Relaxed structures from a DFT study of the gas-phase abstraction Cu(acac)2 + H → Cu(CH3C(O)CHC(CH2)O)(acac) + H2; acac: acetylacetonate

They can include metastable forms and fragments. Learned potentials proposed many of the starting structures.

The reactants' complex (10 C, 1 Cu, 15 H and 4 O atoms, triplet), relaxed in ωB97X-D3(BJ):
30
pbc="F F F"
Cu 0.078 0.09 0.097
C -3.517 1.054 -1.896
H -3.154 0.87 -2.918
H -4.18 1.929 -1.893
H -4.083 0.162 -1.586
C -2.33 1.222 -0.978
O -1.531 0.234 -0.948
C -2.182 2.41 -0.241
H -2.938 3.186 -0.354
C -1.108 2.647 0.634
C -1.032 3.955 1.386
H -1.014 3.744 2.467
H -1.872 4.623 1.156
H -0.083 4.455 1.137
O -0.155 1.839 0.865
C 3.69 -0.865 2.064
H 4.254 0.024 1.742
H 3.337 -0.672 3.089
H 4.351 -1.741 2.062
C 2.493 -1.038 1.159
O 1.696 -0.049 1.13
C 2.337 -2.231 0.433
H 3.093 -3.007 0.545
C 1.255 -2.473 -0.43
C 1.169 -3.787 -1.171
H 2.01 -4.455 -0.943
H 1.14 -3.585 -2.252
H 0.222 -4.283 -0.908
O 0.302 -1.664 -0.66
H -2.248 -2.593 -2.792
